Relaxed point defects in GaAl4N5 (I-4)

Each is one defect in a periodic cell, named by the atoms that it adds and removes. Nearby atoms may have rearranged, and its site needn't be the most stable one. Unless it was free, the lattice is the bulk crystal's, which may come from another functional.

One interstitial Na atom (Al32Ga8N40Na, charge -1), loosely relaxed in r2SCAN:
81
Lattice="-6.9479 6.9479 0 -6.9479 -6.9479 0 -6.9479 0 8.7913" pbc="T T T"
Al -8.323 -2.766 0.01
Al -11.133 -1.438 0.013
Al -4.148 -1.359 0.004
Ga -6.945 -0.021 0.001
Al -9.744 1.298 0
Al -2.808 1.376 0.007
Al -5.525 -4.101 0.064
Ga -6.569 -6.188 0.383
Na -7.56 5.741 0.736
N -6.95 -3.35 1.112
N -9.703 -2.068 1.073
N -5.505 -0.695 1.143
N -8.369 0.678 1.135
N -11.028 2.09 1.08
N -4.229 2.064 1.068
N -7.006 3.452 1.089
N -9.693 4.891 1.065
N -8.505 -6.213 1.205
N -12.398 -0.821 1.209
Al -7.554 -4.848 2.184
Ga -10.389 -3.502 2.201
Al -6.259 -2.048 2.224
Al -9.054 -0.712 2.213
Al -11.835 0.734 2.189
Al -4.883 0.714 2.21
Al -7.669 2.069 2.203
Ga -10.389 3.484 2.223
Al -13.119 -2.2 2.287
Al -9.176 6.292 2.291
N -14.625 -1.438 3.224
N -8.968 -4.204 3.329
N -7.673 -1.416 3.295
N -10.429 0.005 3.3
N -6.261 1.419 3.279
N -11.846 4.187 3.339
N -11.806 -2.822 3.386
N -3.555 0.006 3.362
N -13.164 1.413 3.36
N -8.992 2.747 3.362
Al -9.724 -5.562 4.393
Al -12.526 -4.204 4.431
Al -8.329 -2.798 4.406
Al -11.115 -1.383 4.389
Ga -13.895 -0.023 4.397
Ga -6.969 -0.006 4.433
Al -9.738 1.366 4.408
Al -12.504 2.772 4.42
Al -8.335 4.166 4.397
Al -11.153 5.544 4.436
N -11.132 -4.929 5.443
N -9.738 -2.071 5.425
N -13.908 -3.454 5.482
N -12.472 -0.735 5.527
N -15.338 0.665 5.505
N -8.394 0.705 5.546
N -11.128 2.046 5.477
N -13.895 3.428 5.471
N -9.719 4.882 5.461
N -5.555 -0.749 5.551
Al -14.589 2.04 6.54
Al -11.802 -6.284 6.571
Ga -10.453 -3.492 6.552
Al -13.201 -2.1 6.596
Al -16.006 -0.714 6.592
Al -9.049 -0.738 6.595
Al -11.807 0.681 6.587
Al -7.656 2.1 6.571
Ga -10.427 3.461 6.61
Al -13.264 4.816 6.605
N -13.114 -5.392 7.502
N -7.81 -1.68 7.522
N -14.617 -1.425 7.645
N -13.196 1.407 7.648
N -16.019 2.585 7.632
N -11.821 -2.725 7.729
N -17.402 -0.061 7.697
N -10.432 0.007 7.682
N -8.991 2.758 7.744
N -11.867 4.16 7.718
Al -15.414 3.94 8.66
Al -12.55 2.774 8.786

One interstitial Na atom (Al32Ga8N40Na, atomic moments summing to 0.5 μB), loosely relaxed in r2SCAN:
81
Lattice="-6.9479 6.9479 0 -6.9479 -6.9479 0 -6.9479 0 8.7913" pbc="T T T"
Al -5.524 -4.085 0.033
Al -8.329 -2.775 0.005
Al -11.127 -1.427 0.004
Al -4.157 -1.357 -0.001
Ga -6.953 -0.015 0
Ga -6.614 -6.283 0.305
Na -7.585 5.682 0.807
N -6.947 -3.406 1.108
N -9.708 -2.066 1.076
N -5.518 -0.706 1.141
N -8.381 0.689 1.134
N -11.085 2.068 1.07
N -4.211 2.05 1.074
N -6.987 3.449 1.092
N -9.707 4.883 1.065
N -8.44 -6.206 1.19
N -12.42 -0.762 1.192
Al -7.593 -4.831 2.216
Ga -10.393 -3.501 2.202
Al -6.257 -2.066 2.222
Al -9.048 -0.71 2.213
Al -11.797 0.719 2.222
Al -4.892 0.706 2.208
Al -7.667 2.069 2.205
Ga -10.411 3.476 2.224
Al -13.121 -2.193 2.296
Al -9.171 6.284 2.299
N -14.625 -1.441 3.233
N -8.978 -4.202 3.338
N -7.672 -1.425 3.283
N -10.422 0 3.307
N -13.167 1.417 3.314
N -6.26 1.421 3.276
N -9.003 2.743 3.35
N -11.849 4.19 3.342
N -11.801 -2.808 3.379
N -3.548 0.011 3.35
Al -9.731 -5.562 4.403
Al -12.524 -4.198 4.421
Al -8.329 -2.793 4.411
Al -11.105 -1.383 4.404
Ga -13.895 -0.019 4.391
Ga -6.966 -0.009 4.422
Al -9.733 1.367 4.414
Al -12.507 2.776 4.414
Al -8.342 4.157 4.396
Al -11.151 5.549 4.435
N -11.14 -4.922 5.445
N -9.727 -2.066 5.44
N -13.905 -3.458 5.48
N -12.473 -0.726 5.523
N -15.333 0.67 5.503
N -8.382 0.71 5.546
N -11.135 2.042 5.472
N -13.897 3.43 5.477
N -9.719 4.883 5.459
N -5.553 -0.739 5.551
Al -14.588 2.04 6.548
Al -11.794 -6.28 6.57
Ga -10.453 -3.487 6.551
Al -13.205 -2.092 6.59
Al -16.001 -0.716 6.59
Al -9.039 -0.727 6.602
Al -11.803 0.681 6.592
Al -7.658 2.109 6.57
Ga -10.432 3.462 6.604
Al -13.252 4.821 6.607
N -13.107 -5.38 7.537
N -7.776 -1.628 7.553
N -16.02 2.6 7.641
N -11.825 -2.723 7.722
N -14.616 -1.429 7.652
N -17.4 -0.056 7.69
N -10.424 0.008 7.691
N -13.195 1.405 7.651
N -8.992 2.758 7.737
N -11.862 4.163 7.727
Al -15.399 3.95 8.657
Al -16.703 1.3 8.787
Al -9.745 1.381 8.79
Al -12.536 2.765 8.785

One interstitial Na atom (Al64Ga16N80Na, charge +1), relaxed in r2SCAN:
161
Lattice="6.9479 -6.9479 -8.7913 -6.9479 -6.9479 -8.7913 6.9479 6.9479 -8.7913" pbc="T T T"
N 7.651 -5.52 -23.111
Al 4.184 -5.554 -21.961
Al 8.321 -4.167 -21.98
N 4.199 -8.996 -20.914
N 2.767 -4.895 -20.905
N 6.944 -3.48 -20.883
N 5.529 -6.23 -20.84
Ga 3.47 -10.416 -19.787
Al 4.858 -7.637 -19.781
Al 2.111 -6.247 -19.762
Al 6.259 -4.858 -19.78
Ga 3.48 -3.469 -19.775
Al 7.649 -2.111 -19.799
N 3.481 -6.951 -18.678
N 7.665 -5.529 -18.72
N 2.045 -2.76 -18.654
N 9.001 -2.766 -18.656
N 6.217 -1.452 -18.747
N 2.05 -9.71 -18.644
N 4.899 -4.198 -18.647
Al 1.366 -11.11 -17.582
Al 2.778 -8.329 -17.585
Al 4.167 -5.574 -17.582
Al 1.384 -4.167 -17.584
Al 8.341 -4.183 -17.6
Al 5.56 -2.798 -17.586
Al 2.764 -1.384 -17.6
Al 9.772 -1.402 -17.61
N -0.009 -10.419 -16.484
N 4.184 -9 -16.52
N 1.42 -7.669 -16.453
N 5.52 -6.244 -16.451
N 2.753 -4.913 -16.522
N 0.01 -3.477 -16.483
N 6.943 -3.516 -16.502
N 4.162 -2.083 -16.536
N 11.159 -2.056 -16.516
N 1.425 -0.717 -16.45
N 8.437 -0.747 -16.481
N 5.46 0.748 -16.481
N 12.471 0.717 -16.45
Al -0.699 -11.798 -15.387
Ga 3.44 -10.407 -15.39
Al 0.68 -9.038 -15.386
Al 4.85 -7.647 -15.384
Al 2.09 -6.268 -15.385
Al -0.68 -4.858 -15.386
Al 6.246 -4.883 -15.383
Ga 3.46 -3.508 -15.38
Al 7.692 -2.245 -15.385
Al 0.699 -2.097 -15.387
Al 4.704 -0.744 -15.383
Al 11.832 -0.702 -15.388
Na 6.948 -0.001 -15.386
Al 2.065 0.702 -15.388
Al 9.193 0.743 -15.385
N -2.052 -11.132 -14.251
N -0.722 -8.368 -14.318
N 3.471 -6.958 -14.287
N 0.722 -5.528 -14.318
N 7.665 -5.523 -14.32
N 4.892 -4.211 -14.254
N 2.052 -2.763 -14.251
N 6.201 -1.488 -14.289
N -0.703 -1.428 -14.32
N 3.431 0.005 -14.267
N 10.465 -0.004 -14.267
N 7.695 1.488 -14.289
N 2.034 -9.701 -14.249
N -2.034 -4.194 -14.249
N 9.031 -2.786 -14.233
Al -1.381 -9.726 -13.185
Al 2.78 -8.332 -13.186
Ga 0 -6.948 -13.186
Al -2.78 -5.563 -13.187
Al 4.162 -5.583 -13.188
Al 1.382 -4.17 -13.185
Al 8.332 -4.185 -13.169
Al -1.373 -2.781 -13.189
Al 5.546 -2.825 -13.16
Al 2.764 -1.393 -13.169
Al 9.747 -1.388 -13.184
Ga 0 0 -13.184
Al 4.149 1.388 -13.184
Al 8.35 2.825 -13.16
Ga 6.948 0.001 -13.016
N -2.762 -8.997 -12.127
N 4.187 -8.993 -12.116
N 1.424 -7.666 -12.051
N -1.424 -6.229 -12.051
N 5.524 -6.235 -12.056
N -4.187 -4.903 -12.116
N 2.763 -4.899 -12.127
N 0.004 -3.467 -12.092
N 6.951 -3.485 -12.081
N 4.181 -2.053 -12.113
N 2.749 2.049 -12.123
N 6.945 3.485 -12.081
N 1.419 -0.717 -12.049
N 8.4 -0.73 -12.023
N 5.496 0.731 -12.023
Al -2.113 -7.638 -11.005
Al 4.864 -7.639 -10.99
Al -4.863 -6.256 -10.99
Al 2.113 -6.258 -11.005
Al 6.256 -4.864 -10.988
Al -0.701 -4.836 -11.008
Ga 3.468 -3.479 -10.983
Al 0.689 -2.09 -10.988
Al 7.638 -2.113 -10.974
Al 4.837 -0.701 -10.97
Al 2.09 0.689 -10.99
Al 6.258 2.114 -10.973
Ga 3.478 3.468 -10.995
Al 7.64 4.864 -10.988
N 0.731 -5.496 -9.956
N -3.484 -6.95 -9.897
N 3.484 -6.945 -9.897
N 7.661 -5.524 -9.922
N -2.053 -4.181 -9.865
N 4.903 -4.187 -9.863
N 2.049 -2.75 -9.856
N -0.717 -1.419 -9.929
N 6.229 -1.425 -9.928
N 3.467 0.004 -9.887
N 7.666 1.425 -9.928
N 4.898 2.763 -9.852
N 6.235 5.524 -9.922
Ga 0 -6.947 -8.964
Al 4.184 -5.564 -8.809
Al -2.824 -5.546 -8.818
Al 1.388 -4.149 -8.795
Al -1.393 -2.765 -8.809
Al 5.563 -2.781 -8.792
Al 2.781 -1.374 -8.79
Ga 0 0 -8.794
Ga 6.948 0 -8.794
Al 4.17 1.382 -8.794
Al 5.582 4.162 -8.791
N -4.211 -4.892 -7.725
N 2.786 -4.865 -7.745
N 0.004 -3.431 -7.711
N 4.195 -2.035 -7.731
N 1.428 -0.703 -7.66
N 5.528 0.722 -7.662
N 2.763 2.053 -7.728
Al -0.744 -4.704 -6.594
Ga 3.488 -3.441 -6.589
Al 0.702 -2.064 -6.591
Al 4.858 -0.68 -6.594
Al 2.098 0.699 -6.593
Ga 3.507 3.459 -6.599
N 2.056 -2.736 -5.463
N -0.717 -1.425 -5.529
N 3.478 0.01 -5.496
N -2.083 -4.162 -5.442
Al -1.384 -2.763 -4.378
Al 2.786 -1.365 -4.397
Ga 0 0 -4.395
N 1.424 -0.713 -3.265
Ga 0 0 -0.001
